Relaxed structures from a DFT study of CO2 adsorbed on Ir(111) precovered with 3.9 CH per nm²

They can include metastable forms and reference structures, such as a clean host or a free molecule. Learned potentials proposed many of the starting structures, and made any amorphous part.

A slab (C5H4Ir96O2), relaxed in rev-vdW-DF2 with the first 64 atoms held:
107
Lattice="10.9144 0 0 -5.4572 9.4522 0 0 0 27.5" pbc="T T F"
Ir 1.364 0.788 6
Ir 4.093 0.788 6
Ir 6.822 0.788 6
Ir 9.55 0.788 6
Ir 0 3.151 6
Ir 2.729 3.151 6
Ir 5.457 3.151 6
Ir 8.186 3.151 6
Ir -1.364 5.514 6
Ir 1.364 5.514 6
Ir 4.093 5.514 6
Ir 6.822 5.514 6
Ir -2.729 7.877 6
Ir 0 7.877 6
Ir 2.729 7.877 6
Ir 5.457 7.877 6
Ir 0 0 8.228
Ir 2.729 0 8.228
Ir 5.457 0 8.228
Ir 8.186 0 8.228
Ir -1.364 2.363 8.228
Ir 1.364 2.363 8.228
Ir 4.093 2.363 8.228
Ir 6.822 2.363 8.228
Ir -2.729 4.726 8.228
Ir 0 4.726 8.228
Ir 2.729 4.726 8.228
Ir 5.457 4.726 8.228
Ir -4.093 7.089 8.228
Ir -1.364 7.089 8.228
Ir 1.364 7.089 8.228
Ir 4.093 7.089 8.228
Ir 0 1.575 10.456
Ir 2.729 1.575 10.456
Ir 5.457 1.575 10.456
Ir 8.186 1.575 10.456
Ir -1.364 3.938 10.456
Ir 1.364 3.938 10.456
Ir 4.093 3.938 10.456
Ir 6.822 3.938 10.456
Ir -2.729 6.301 10.456
Ir 0 6.301 10.456
Ir 2.729 6.301 10.456
Ir 5.457 6.301 10.456
Ir -4.093 8.665 10.456
Ir -1.364 8.665 10.456
Ir 1.364 8.665 10.456
Ir 4.093 8.665 10.456
Ir 1.364 0.788 12.684
Ir 4.093 0.788 12.684
Ir 6.822 0.788 12.684
Ir 9.55 0.788 12.684
Ir 0 3.151 12.684
Ir 2.729 3.151 12.684
Ir 5.457 3.151 12.684
Ir 8.186 3.151 12.684
Ir -1.364 5.514 12.684
Ir 1.364 5.514 12.684
Ir 4.093 5.514 12.684
Ir 6.822 5.514 12.684
Ir -2.729 7.877 12.684
Ir 0 7.877 12.684
Ir 2.729 7.877 12.684
Ir 5.457 7.877 12.684
Ir 0.002 0.007 14.888
Ir 2.73 0 14.876
Ir -1.364 2.362 14.875
Ir 1.361 2.358 14.89
Ir 4.112 2.352 14.922
Ir 6.824 2.369 14.889
Ir 0.019 4.715 14.922
Ir 2.731 4.732 14.89
Ir 5.458 4.725 14.876
Ir 8.182 4.72 14.889
Ir -4.074 7.078 14.92
Ir -1.361 7.096 14.889
Ir 1.365 7.089 14.875
Ir 4.088 7.084 14.888
Ir -0.004 9.447 14.889
Ir 2.747 9.442 14.922
Ir 5.509 1.546 17.073
Ir 1.416 3.909 17.073
Ir -2.679 6.273 17.07
Ir 4.144 8.635 17.072
Ir 0.015 1.567 17.15
Ir 2.726 1.617 17.175
Ir 8.148 1.557 17.175
Ir 4.056 3.92 17.175
Ir 6.836 3.93 17.152
Ir -1.367 3.979 17.171
Ir -0.037 6.283 17.172
Ir 2.743 6.293 17.151
Ir 5.454 6.345 17.171
Ir -4.132 8.646 17.171
Ir -1.35 8.656 17.152
Ir 1.361 8.706 17.175
C -1.356 2.36 18.379
C 5.465 4.726 18.378
C 1.371 7.083 18.379
C -2.725 9.445 18.378
H -1.336 2.353 19.477
H 5.477 4.731 19.476
H 1.387 7.071 19.478
H -2.723 9.432 19.476
O -2.729 6.285 20.464
C -1.732 5.695 20.626
O -0.738 5.107 20.81

A slab (C5H4Ir96O2), relaxed in rev-vdW-DF2 with the first 64 atoms held:
107
Lattice="10.9144 0 0 -5.4572 9.4522 0 0 0 27.5" pbc="T T F"
Ir 1.364 0.788 6
Ir 4.093 0.788 6
Ir 6.822 0.788 6
Ir 9.55 0.788 6
Ir 0 3.151 6
Ir 2.729 3.151 6
Ir 5.457 3.151 6
Ir 8.186 3.151 6
Ir -1.364 5.514 6
Ir 1.364 5.514 6
Ir 4.093 5.514 6
Ir 6.822 5.514 6
Ir -2.729 7.877 6
Ir 0 7.877 6
Ir 2.729 7.877 6
Ir 5.457 7.877 6
Ir 0 0 8.228
Ir 2.729 0 8.228
Ir 5.457 0 8.228
Ir 8.186 0 8.228
Ir -1.364 2.363 8.228
Ir 1.364 2.363 8.228
Ir 4.093 2.363 8.228
Ir 6.822 2.363 8.228
Ir -2.729 4.726 8.228
Ir 0 4.726 8.228
Ir 2.729 4.726 8.228
Ir 5.457 4.726 8.228
Ir -4.093 7.089 8.228
Ir -1.364 7.089 8.228
Ir 1.364 7.089 8.228
Ir 4.093 7.089 8.228
Ir 0 1.575 10.456
Ir 2.729 1.575 10.456
Ir 5.457 1.575 10.456
Ir 8.186 1.575 10.456
Ir -1.364 3.938 10.456
Ir 1.364 3.938 10.456
Ir 4.093 3.938 10.456
Ir 6.822 3.938 10.456
Ir -2.729 6.301 10.456
Ir 0 6.301 10.456
Ir 2.729 6.301 10.456
Ir 5.457 6.301 10.456
Ir -4.093 8.665 10.456
Ir -1.364 8.665 10.456
Ir 1.364 8.665 10.456
Ir 4.093 8.665 10.456
Ir 1.364 0.788 12.684
Ir 4.093 0.788 12.684
Ir 6.822 0.788 12.684
Ir 9.55 0.788 12.684
Ir 0 3.151 12.684
Ir 2.729 3.151 12.684
Ir 5.457 3.151 12.684
Ir 8.186 3.151 12.684
Ir -1.364 5.514 12.684
Ir 1.364 5.514 12.684
Ir 4.093 5.514 12.684
Ir 6.822 5.514 12.684
Ir -2.729 7.877 12.684
Ir 0 7.877 12.684
Ir 2.729 7.877 12.684
Ir 5.457 7.877 12.684
Ir 0.003 0.006 14.89
Ir 2.729 -0.001 14.876
Ir -1.363 2.362 14.876
Ir 1.36 2.357 14.889
Ir 4.111 2.353 14.922
Ir 6.824 2.369 14.889
Ir 0.019 4.715 14.92
Ir 2.731 4.733 14.889
Ir 5.458 4.726 14.876
Ir 8.182 4.721 14.888
Ir -4.075 7.079 14.921
Ir -1.361 7.096 14.887
Ir 1.365 7.089 14.876
Ir 4.089 7.083 14.89
Ir -0.004 9.447 14.889
Ir 2.748 9.441 14.921
Ir 5.508 1.546 17.072
Ir 1.415 3.909 17.073
Ir 6.836 3.93 17.148
Ir -2.679 6.273 17.069
Ir 4.144 8.635 17.073
Ir -1.35 8.656 17.148
Ir 0.013 1.568 17.153
Ir 2.725 1.618 17.174
Ir 8.147 1.557 17.173
Ir 4.054 3.92 17.174
Ir -1.368 3.982 17.172
Ir -0.039 6.283 17.172
Ir 2.741 6.294 17.153
Ir 5.455 6.343 17.176
Ir -4.131 8.646 17.175
Ir 1.361 8.707 17.173
C -1.362 2.362 18.378
C 5.464 4.72 18.377
C 1.366 7.087 18.378
C -2.72 9.449 18.377
H -1.363 2.361 19.477
H 5.485 4.706 19.476
H 1.367 7.088 19.477
H -2.699 9.436 19.476
O -2.778 4.914 20.74
C -2.208 5.936 20.722
O -1.64 6.958 20.726

A slab (C5H4Ir96O2), relaxed in rev-vdW-DF2 with the first 64 atoms held:
107
Lattice="10.9144 0 0 -5.4572 9.4522 0 0 0 27.5" pbc="T T F"
Ir 1.364 0.788 6
Ir 4.093 0.788 6
Ir 6.822 0.788 6
Ir 9.55 0.788 6
Ir 0 3.151 6
Ir 2.729 3.151 6
Ir 5.457 3.151 6
Ir 8.186 3.151 6
Ir -1.364 5.514 6
Ir 1.364 5.514 6
Ir 4.093 5.514 6
Ir 6.822 5.514 6
Ir -2.729 7.877 6
Ir 0 7.877 6
Ir 2.729 7.877 6
Ir 5.457 7.877 6
Ir 0 0 8.228
Ir 2.729 0 8.228
Ir 5.457 0 8.228
Ir 8.186 0 8.228
Ir -1.364 2.363 8.228
Ir 1.364 2.363 8.228
Ir 4.093 2.363 8.228
Ir 6.822 2.363 8.228
Ir -2.729 4.726 8.228
Ir 0 4.726 8.228
Ir 2.729 4.726 8.228
Ir 5.457 4.726 8.228
Ir -4.093 7.089 8.228
Ir -1.364 7.089 8.228
Ir 1.364 7.089 8.228
Ir 4.093 7.089 8.228
Ir 0 1.575 10.456
Ir 2.729 1.575 10.456
Ir 5.457 1.575 10.456
Ir 8.186 1.575 10.456
Ir -1.364 3.938 10.456
Ir 1.364 3.938 10.456
Ir 4.093 3.938 10.456
Ir 6.822 3.938 10.456
Ir -2.729 6.301 10.456
Ir 0 6.301 10.456
Ir 2.729 6.301 10.456
Ir 5.457 6.301 10.456
Ir -4.093 8.665 10.456
Ir -1.364 8.665 10.456
Ir 1.364 8.665 10.456
Ir 4.093 8.665 10.456
Ir 1.364 0.788 12.684
Ir 4.093 0.788 12.684
Ir 6.822 0.788 12.684
Ir 9.55 0.788 12.684
Ir 0 3.151 12.684
Ir 2.729 3.151 12.684
Ir 5.457 3.151 12.684
Ir 8.186 3.151 12.684
Ir -1.364 5.514 12.684
Ir 1.364 5.514 12.684
Ir 4.093 5.514 12.684
Ir 6.822 5.514 12.684
Ir -2.729 7.877 12.684
Ir 0 7.877 12.684
Ir 2.729 7.877 12.684
Ir 5.457 7.877 12.684
Ir 0.013 0.01 14.897
Ir 2.722 0.003 14.888
Ir 5.46 0.013 14.885
Ir 8.196 0.006 14.884
Ir -1.354 2.355 14.887
Ir 1.361 2.358 14.876
Ir 4.089 2.356 14.917
Ir 6.811 2.351 14.889
Ir -0.013 4.707 14.919
Ir 2.741 4.715 14.89
Ir 5.459 4.727 14.884
Ir 8.189 4.713 14.902
Ir -4.063 7.071 14.936
Ir -1.373 7.088 14.91
Ir 1.379 7.087 14.88
Ir 4.092 7.088 14.894
Ir -0.023 1.596 17.134
Ir 5.459 1.566 17.054
Ir 4.082 3.936 17.149
Ir 6.835 3.897 17.144
Ir -2.683 6.288 17.124
Ir 0.056 6.335 17.065
Ir 2.709 6.284 17.058
Ir 8.195 1.623 17.153
Ir -1.402 3.96 17.192
Ir 1.374 3.997 17.164
Ir 5.453 6.354 17.161
Ir -4.121 8.622 17.157
Ir -1.303 8.644 17.161
Ir 1.34 8.641 17.163
Ir 4.144 8.651 17.164
Ir 2.756 1.588 17.257
C 8.197 0.007 18.363
C 1.288 2.431 18.404
C 5.475 4.739 18.364
C -2.71 9.342 18.403
C -1.75 4.674 19.136
O -2.387 5.818 19.135
H 8.197 0.025 19.462
H 1.189 2.446 19.498
H 5.498 4.736 19.464
H -2.726 9.274 19.499
O -1.36 4.034 20.086

A slab (C5H4Ir96O2), relaxed in rev-vdW-DF2 with the first 64 atoms held:
107
Lattice="10.9144 0 0 -5.4572 9.4522 0 0 0 27.5" pbc="T T F"
Ir 1.364 0.788 6
Ir 4.093 0.788 6
Ir 6.822 0.788 6
Ir 9.55 0.788 6
Ir 0 3.151 6
Ir 2.729 3.151 6
Ir 5.457 3.151 6
Ir 8.186 3.151 6
Ir -1.364 5.514 6
Ir 1.364 5.514 6
Ir 4.093 5.514 6
Ir 6.822 5.514 6
Ir -2.729 7.877 6
Ir 0 7.877 6
Ir 2.729 7.877 6
Ir 5.457 7.877 6
Ir 0 0 8.228
Ir 2.729 0 8.228
Ir 5.457 0 8.228
Ir 8.186 0 8.228
Ir -1.364 2.363 8.228
Ir 1.364 2.363 8.228
Ir 4.093 2.363 8.228
Ir 6.822 2.363 8.228
Ir -2.729 4.726 8.228
Ir 0 4.726 8.228
Ir 2.729 4.726 8.228
Ir 5.457 4.726 8.228
Ir -4.093 7.089 8.228
Ir -1.364 7.089 8.228
Ir 1.364 7.089 8.228
Ir 4.093 7.089 8.228
Ir 0 1.575 10.456
Ir 2.729 1.575 10.456
Ir 5.457 1.575 10.456
Ir 8.186 1.575 10.456
Ir -1.364 3.938 10.456
Ir 1.364 3.938 10.456
Ir 4.093 3.938 10.456
Ir 6.822 3.938 10.456
Ir -2.729 6.301 10.456
Ir 0 6.301 10.456
Ir 2.729 6.301 10.456
Ir 5.457 6.301 10.456
Ir -4.093 8.665 10.456
Ir -1.364 8.665 10.456
Ir 1.364 8.665 10.456
Ir 4.093 8.665 10.456
Ir 1.364 0.788 12.684
Ir 4.093 0.788 12.684
Ir 6.822 0.788 12.684
Ir 9.55 0.788 12.684
Ir 0 3.151 12.684
Ir 2.729 3.151 12.684
Ir 5.457 3.151 12.684
Ir 8.186 3.151 12.684
Ir -1.364 5.514 12.684
Ir 1.364 5.514 12.684
Ir 4.093 5.514 12.684
Ir 6.822 5.514 12.684
Ir -2.729 7.877 12.684
Ir 0 7.877 12.684
Ir 2.729 7.877 12.684
Ir 5.457 7.877 12.684
Ir 0.003 0.007 14.889
Ir 2.729 0 14.875
Ir -1.363 2.363 14.876
Ir 1.36 2.358 14.889
Ir 4.111 2.353 14.922
Ir 6.823 2.37 14.888
Ir 0.019 4.715 14.922
Ir 2.731 4.732 14.889
Ir 5.458 4.726 14.875
Ir 8.182 4.721 14.89
Ir -4.074 7.078 14.921
Ir -1.362 7.095 14.89
Ir 1.365 7.088 14.876
Ir 4.089 7.083 14.889
Ir -0.005 9.447 14.888
Ir 2.747 9.442 14.92
Ir 5.508 1.546 17.072
Ir 1.415 3.909 17.073
Ir -2.678 6.272 17.073
Ir 4.142 8.636 17.07
Ir 0.014 1.567 17.152
Ir 2.726 1.617 17.175
Ir 8.146 1.557 17.17
Ir 4.055 3.92 17.175
Ir 6.836 3.93 17.151
Ir -1.367 3.98 17.175
Ir -0.037 6.283 17.175
Ir 2.743 6.293 17.151
Ir 5.454 6.342 17.172
Ir -4.13 8.647 17.171
Ir -1.35 8.656 17.151
Ir 1.361 8.708 17.17
C -1.361 2.357 18.378
C 5.465 4.723 18.379
C 1.372 7.089 18.377
C -2.722 9.447 18.379
H 9.555 2.344 19.476
H 5.483 4.715 19.478
H 1.385 7.095 19.476
H -2.708 9.432 19.477
O 4.068 8.671 20.461
C 5.096 8.136 20.624
O 6.121 7.604 20.808

A slab (C5H4Ir96O2), relaxed in rev-vdW-DF2 with the first 64 atoms held:
107
Lattice="10.9144 0 0 -5.4572 9.4522 0 0 0 27.5" pbc="T T F"
Ir 1.364 0.788 6
Ir 4.093 0.788 6
Ir 6.822 0.788 6
Ir 9.55 0.788 6
Ir 0 3.151 6
Ir 2.729 3.151 6
Ir 5.457 3.151 6
Ir 8.186 3.151 6
Ir -1.364 5.514 6
Ir 1.364 5.514 6
Ir 4.093 5.514 6
Ir 6.822 5.514 6
Ir -2.729 7.877 6
Ir 0 7.877 6
Ir 2.729 7.877 6
Ir 5.457 7.877 6
Ir 0 0 8.228
Ir 2.729 0 8.228
Ir 5.457 0 8.228
Ir 8.186 0 8.228
Ir -1.364 2.363 8.228
Ir 1.364 2.363 8.228
Ir 4.093 2.363 8.228
Ir 6.822 2.363 8.228
Ir -2.729 4.726 8.228
Ir 0 4.726 8.228
Ir 2.729 4.726 8.228
Ir 5.457 4.726 8.228
Ir -4.093 7.089 8.228
Ir -1.364 7.089 8.228
Ir 1.364 7.089 8.228
Ir 4.093 7.089 8.228
Ir 0 1.575 10.456
Ir 2.729 1.575 10.456
Ir 5.457 1.575 10.456
Ir 8.186 1.575 10.456
Ir -1.364 3.938 10.456
Ir 1.364 3.938 10.456
Ir 4.093 3.938 10.456
Ir 6.822 3.938 10.456
Ir -2.729 6.301 10.456
Ir 0 6.301 10.456
Ir 2.729 6.301 10.456
Ir 5.457 6.301 10.456
Ir -4.093 8.665 10.456
Ir -1.364 8.665 10.456
Ir 1.364 8.665 10.456
Ir 4.093 8.665 10.456
Ir 1.364 0.788 12.684
Ir 4.093 0.788 12.684
Ir 6.822 0.788 12.684
Ir 9.55 0.788 12.684
Ir 0 3.151 12.684
Ir 2.729 3.151 12.684
Ir 5.457 3.151 12.684
Ir 8.186 3.151 12.684
Ir -1.364 5.514 12.684
Ir 1.364 5.514 12.684
Ir 4.093 5.514 12.684
Ir 6.822 5.514 12.684
Ir -2.729 7.877 12.684
Ir 0 7.877 12.684
Ir 2.729 7.877 12.684
Ir 5.457 7.877 12.684
Ir 5.465 0.014 14.899
Ir 8.193 0 14.884
Ir 6.806 2.348 14.929
Ir -1.343 2.354 14.909
Ir 1.362 2.365 14.876
Ir 4.09 2.369 14.912
Ir -2.731 4.731 14.892
Ir -0.001 4.72 14.881
Ir 2.728 4.74 14.88
Ir 5.467 4.725 14.895
Ir -4.088 7.081 14.88
Ir -1.368 7.085 14.883
Ir 1.385 7.073 14.903
Ir 4.108 7.087 14.908
Ir 5.453 9.444 14.884
Ir -2.723 9.45 14.926
Ir 0.075 1.542 17.064
Ir 5.443 1.542 17.118
Ir 4.077 3.946 17.142
Ir -2.683 6.301 17.146
Ir 2.751 6.29 17.052
Ir -1.299 8.62 17.057
Ir 2.754 1.571 17.207
Ir 8.216 1.615 17.161
Ir -1.38 3.906 17.164
Ir 1.433 3.895 17.157
Ir 6.885 3.886 17.16
Ir 0.013 6.329 17.164
Ir 1.346 8.622 17.157
Ir -4.09 8.693 17.17
Ir 4.124 8.658 17.151
Ir 5.452 6.313 17.259
C 5.483 4.613 18.404
C 0.041 4.701 18.362
C -3.986 7.131 18.418
C 2.73 9.45 18.368
C 3.58 1.53 19.144
O 4.889 1.501 19.13
H 5.501 4.534 19.5
H 0.056 4.697 19.46
H -3.921 7.138 19.515
H 2.717 9.445 19.467
O 2.843 1.533 20.102
